Relaxed structures: R-3m RbSmS2(10-11) on I-42d CuGaSe2(110)

4 cells of RbSmS2(10-11) on 3 of CuGaSe2(110), with [01-1-1] along [1-10]; the film is strained by +3.7% and −1.2% in the plane and −0.4% along its normal. The learned potential PET-MAD placed the film on the substrate, for up to three pairs of terminations. DFT then relaxed up to 6 Å on each side of the interface, with the rest of the substrate held and the rest of the film rigid, and the same atoms of each slab alone.

The interface (36 Cu, 36 Ga, 24 Rb, 48 S, 72 Se and 24 Sm atoms), relaxed in r2SCAN+rVV10:
240
Lattice="4.6083 6.4309 0 -15.7654 6.4309 0 0 0 57.6" pbc="T T F"
Se -3.401 2.473 6.549
Se -12.375 8.904 6.549
Se -5.584 8.904 6.549
Se -7.937 5.7 6.891
Se -1.146 5.7 6.891
Se -10.12 12.131 6.891
Cu -8.285 3.41 7.495
Cu -1.493 3.41 7.495
Ga -12.689 6.819 7.469
Ga -5.898 6.819 7.469
Ga 0.893 6.818 7.469
Cu -10.468 9.84 7.495
Cu -4.291 3.028 8.691
Cu -13.265 9.459 8.691
Cu -6.474 9.459 8.691
Se 0.098 2.422 8.903
Se -11.276 5.522 8.899
Se -4.485 5.522 8.899
Se 2.306 5.522 8.899
Ga -9.042 6.434 8.888
Ga -2.25 6.434 8.888
Ga 4.541 6.434 8.888
Se -8.877 8.853 8.903
Se -2.086 8.853 8.903
Se -3.354 2.401 10.835
Cu -12.377 6.423 10.844
Cu -5.586 6.423 10.844
Cu 1.205 6.423 10.844
Se -12.328 8.832 10.835
Se -5.537 8.832 10.835
Ga -7.858 3.226 10.859
Ga -1.067 3.226 10.859
Se -7.863 5.647 10.879
Se -1.071 5.647 10.879
Ga -10.041 9.657 10.859
Se -10.045 12.078 10.879
Cu 0 0 12.838
Ga -4.487 3.215 12.838
Ga 2.304 3.215 12.838
Se -11.239 5.639 12.822
Se -4.448 5.639 12.822
Se 2.343 5.639 12.822
Cu -8.974 6.431 12.838
Cu -2.183 6.431 12.838
Ga -6.67 9.646 12.838
Se 0.021 2.399 12.853
Se -8.953 8.83 12.853
Se -2.161 8.83 12.853
Se -3.356 2.424 14.831
Cu -7.883 3.215 14.815
Cu -1.091 3.215 14.815
Se -7.861 5.615 14.8
Se -1.07 5.615 14.8
Ga -12.37 6.431 14.815
Ga -5.579 6.431 14.815
Ga 1.213 6.431 14.815
Se -12.331 8.855 14.831
Se -5.539 8.855 14.831
Cu -10.066 9.646 14.815
Se -10.044 12.045 14.8
Ga 0 0 16.793
Se 0.039 2.424 16.778
Cu -4.487 3.215 16.793
Cu 2.304 3.215 16.793
Se -11.257 5.615 16.809
Se -4.466 5.615 16.809
Se 2.326 5.615 16.809
Ga -8.974 6.431 16.793
Ga -2.183 6.431 16.793
Se -8.935 8.855 16.778
Se -2.144 8.855 16.778
Cu -6.67 9.646 16.793
Se -3.374 2.399 18.756
Ga -7.883 3.215 18.771
Ga -1.091 3.215 18.771
Se -7.843 5.639 18.787
Se -1.052 5.639 18.787
Cu -12.37 6.431 18.771
Cu -5.579 6.431 18.771
Cu 1.213 6.431 18.771
Se -12.348 8.83 18.756
Se -5.557 8.83 18.756
Ga -10.066 9.646 18.771
Se -10.026 12.07 18.787
Cu 0 0 20.749
Ga -4.487 3.215 20.749
Ga 2.304 3.215 20.749
Se -11.239 5.639 20.734
Se -4.448 5.639 20.734
Se 2.343 5.639 20.734
Cu -8.974 6.431 20.749
Cu -2.183 6.431 20.749
Ga -6.67 9.646 20.749
Se 0.021 2.399 20.764
Se -8.953 8.83 20.764
Se -2.161 8.83 20.764
Se -3.356 2.424 22.742
Cu -7.883 3.215 22.727
Cu -1.091 3.215 22.727
Se -7.861 5.615 22.712
Se -1.07 5.615 22.712
Ga -12.37 6.431 22.727
Ga -5.579 6.431 22.727
Ga 1.213 6.431 22.727
Se -12.331 8.855 22.742
Se -5.539 8.855 22.742
Cu -10.066 9.646 22.727
Se -10.044 12.045 22.712
Se -2.09 8.841 24.585
Ga -0.019 0.029 24.68
Se 0.025 2.433 24.705
Cu -4.48 3.256 24.678
Se -11.215 5.648 24.719
Se -4.421 5.621 24.72
Se 2.34 5.563 24.712
Ga -2.142 6.426 24.704
Ga -8.905 6.452 24.715
Se -9.032 8.879 24.724
Cu -13.44 9.573 24.804
Cu -6.747 9.662 24.773
Se -5.488 8.544 26.505
Ga -3.302 9.607 26.513
Se -3.424 2.417 26.632
Se -7.688 5.592 26.619
Cu 1.277 6.48 26.643
Ga -1.14 3.202 26.718
Se -0.997 5.617 26.665
Ga -10.262 9.623 26.735
Se -9.995 12.074 26.667
Cu -12.254 6.301 26.837
Cu -5.294 6.087 26.948
Se -12.505 8.817 26.926
Ga -7.036 10.119 27.411
Cu -0.356 0.345 28.032
Cu -2.763 6.328 28.057
Cu -9.124 6.727 28.093
Se -2.389 8.642 28.437
Se -8.849 9.006 28.61
Ga -4.685 2.884 28.658
Se -10.988 5.484 28.726
Se -0.104 2.587 28.805
Se 2.221 5.999 28.771
Ga 2.143 3.657 28.858
Se -4.547 5.278 29.084
Rb -5.229 8.741 30.132
Rb -13.508 6.809 30.163
S 0.086 8.068 30.57
S -13.131 9.906 31.044
S -7.645 4.333 31.259
S -10.437 7.337 31.27
Sm 2.394 7.093 31.804
Sm -5.102 4.009 31.961
Sm -10.605 9.859 32.061
Sm -8.002 6.806 32.168
S -10.843 12.711 32.701
S -2.34 3.208 32.833
S -7.927 9.585 32.827
Rb -1.835 6.485 32.912
S -5.196 6.598 32.884
Rb 0.846 3.09 33.58
Rb -12.118 6.276 33.678
Rb -4.652 9.609 33.747
S 1.483 6.284 34.25
S -5.868 3.06 34.44
S -11.489 9.438 34.557
S -8.713 6.237 34.663
Sm -3.257 2.528 35.358
Sm -5.997 5.724 35.441
Sm -8.798 8.942 35.447
Sm -11.648 12.157 35.366
S -0.608 1.943 36.338
S -3.397 5.159 36.338
S -6.187 8.374 36.338
S -8.976 11.589 36.338
Rb -10.272 5.104 37.155
Rb -0.085 5.104 37.155
Rb -13.061 8.319 37.155
Rb -2.874 8.319 37.155
S -4.168 1.832 37.972
S -6.957 5.048 37.972
S 3.229 5.048 37.972
S -9.747 8.263 37.972
Sm -1.475 1.256 38.918
Sm -4.264 4.472 38.918
Sm -7.054 7.687 38.918
Sm -9.843 10.902 38.918
S -1.572 3.897 39.865
S -14.548 7.112 39.865
S -4.361 7.112 39.865
S -7.151 10.328 39.865
Rb -8.447 3.842 40.682
Rb 1.74 3.842 40.682
Rb -11.236 7.057 40.682
Rb -1.049 7.057 40.682
S -5.132 3.786 41.499
S -7.921 7.001 41.499
S 2.266 7.001 41.499
S -10.711 10.217 41.499
Sm -2.439 3.21 42.446
Sm -15.415 6.425 42.446
Sm -5.228 6.425 42.446
Sm -8.018 9.641 42.446
S 0.253 2.635 43.392
S -12.723 5.851 43.392
S -2.536 5.851 43.392
S -5.325 9.066 43.392
Rb -9.411 5.796 44.209
Rb 0.776 5.796 44.209
Rb -12.2 9.011 44.209
Rb -2.013 9.011 44.209
S -3.307 2.524 45.026
S -6.096 5.74 45.026
S 4.091 5.74 45.026
S -8.885 8.955 45.026
Sm -0.685 1.944 45.891
Sm -3.485 5.141 45.91
Sm -6.264 8.375 45.891
Sm -9.064 11.572 45.91
S -13.786 7.833 46.736
S -3.599 7.833 46.736
S -11.013 4.631 46.757
S -0.826 4.631 46.757
Rb -7.664 4.608 47.734
Rb 2.523 4.608 47.734
Rb -10.353 7.725 47.803
Rb -0.166 7.725 47.803
S -1.482 1.305 48.42
S -7.061 7.736 48.42
S -4.32 4.453 48.471
S -9.899 10.884 48.471
Sm -14.567 7.205 49.15
Sm -4.38 7.205 49.15
Sm -1.501 4.018 49.215
Sm -7.079 10.449 49.215
S 0.869 3.226 50.227
S -4.71 9.657 50.227
S -12.22 6.459 50.258
S -2.033 6.459 50.258
Rb -6.26 3.07 51.216
Rb -11.838 9.501 51.216

The strained slab of R-3m RbSmS2(10-11) alone (24 Rb, 48 S and 24 Sm atoms), relaxed in r2SCAN+rVV10:
96
Lattice="4.6083 6.4309 0 -15.7654 6.4309 0 0 0 34.56" pbc="T T F"
Rb -13.574 7.727 6.637
Rb -3.381 7.732 6.625
S -7.596 4.335 7.577
S 2.589 4.334 7.579
S -10.498 7.574 7.615
S -0.31 7.576 7.613
Sm -8.075 6.828 8.632
Sm 2.112 6.827 8.632
Sm -5.201 3.636 8.694
Sm -10.781 10.066 8.694
S -2.481 3.137 9.449
S -15.421 6.425 9.387
S -5.234 6.426 9.387
S -8.061 9.568 9.448
Rb 0.784 3.128 10.11
Rb -4.794 9.559 10.109
Rb -12.107 6.257 10.179
Rb -1.92 6.258 10.177
S -8.772 6.203 11.143
S 1.415 6.203 11.144
S -5.999 3.003 11.164
S -11.578 9.434 11.165
Sm -3.297 2.49 12.028
Sm -6.078 5.723 12.019
Sm -8.876 8.921 12.028
Sm -11.657 12.154 12.019
S -0.668 1.927 12.954
S -3.457 5.142 12.954
S -6.247 8.357 12.954
S -9.036 11.573 12.954
Rb -10.332 5.087 13.771
Rb -0.145 5.087 13.771
Rb -13.121 8.303 13.771
Rb -2.934 8.303 13.771
S -4.228 1.816 14.588
S -7.017 5.031 14.588
S 3.17 5.031 14.588
S -9.806 8.246 14.588
Sm -1.535 1.24 15.535
Sm -4.324 4.455 15.535
Sm -7.113 7.67 15.535
Sm -9.903 10.886 15.535
S -1.632 3.88 16.482
S -14.608 7.096 16.482
S -4.421 7.096 16.482
S -7.211 10.311 16.482
Rb -8.507 3.825 17.298
Rb 1.68 3.825 17.298
Rb -11.296 7.041 17.298
Rb -1.109 7.041 17.298
S -5.192 3.769 18.115
S -7.981 6.985 18.115
S 2.206 6.985 18.115
S -10.771 10.2 18.115
Sm -2.499 3.193 19.062
Sm -15.475 6.409 19.062
Sm -5.288 6.409 19.062
Sm -8.078 9.624 19.062
S 0.193 2.619 20.009
S -12.783 5.834 20.009
S -2.596 5.834 20.009
S -5.385 9.05 20.009
Rb -9.471 5.779 20.825
Rb 0.716 5.779 20.825
Rb -12.26 8.994 20.825
Rb -2.073 8.995 20.825
S -3.367 2.508 21.642
S -6.156 5.723 21.642
S 4.031 5.723 21.642
S -8.945 8.938 21.642
Sm -0.745 1.928 22.507
Sm -3.545 5.125 22.526
Sm -6.324 8.359 22.507
Sm -9.123 11.556 22.526
S -11.073 4.615 23.373
S -0.886 4.615 23.373
S -13.846 7.816 23.352
S -3.659 7.816 23.352
Rb -7.724 4.592 24.35
Rb 2.463 4.592 24.35
Rb -10.413 7.709 24.419
Rb -0.226 7.709 24.419
S -1.542 1.289 25.037
S -7.121 7.72 25.037
S -4.38 4.437 25.087
S -9.958 10.868 25.087
Sm -1.561 4.002 25.831
Sm -14.627 7.189 25.766
Sm -4.44 7.189 25.766
Sm -7.139 10.433 25.831
S 0.809 3.21 26.843
S -4.77 9.641 26.843
S -12.28 6.442 26.874
S -2.093 6.442 26.874
Rb -6.32 3.054 27.832
Rb -11.898 9.485 27.832
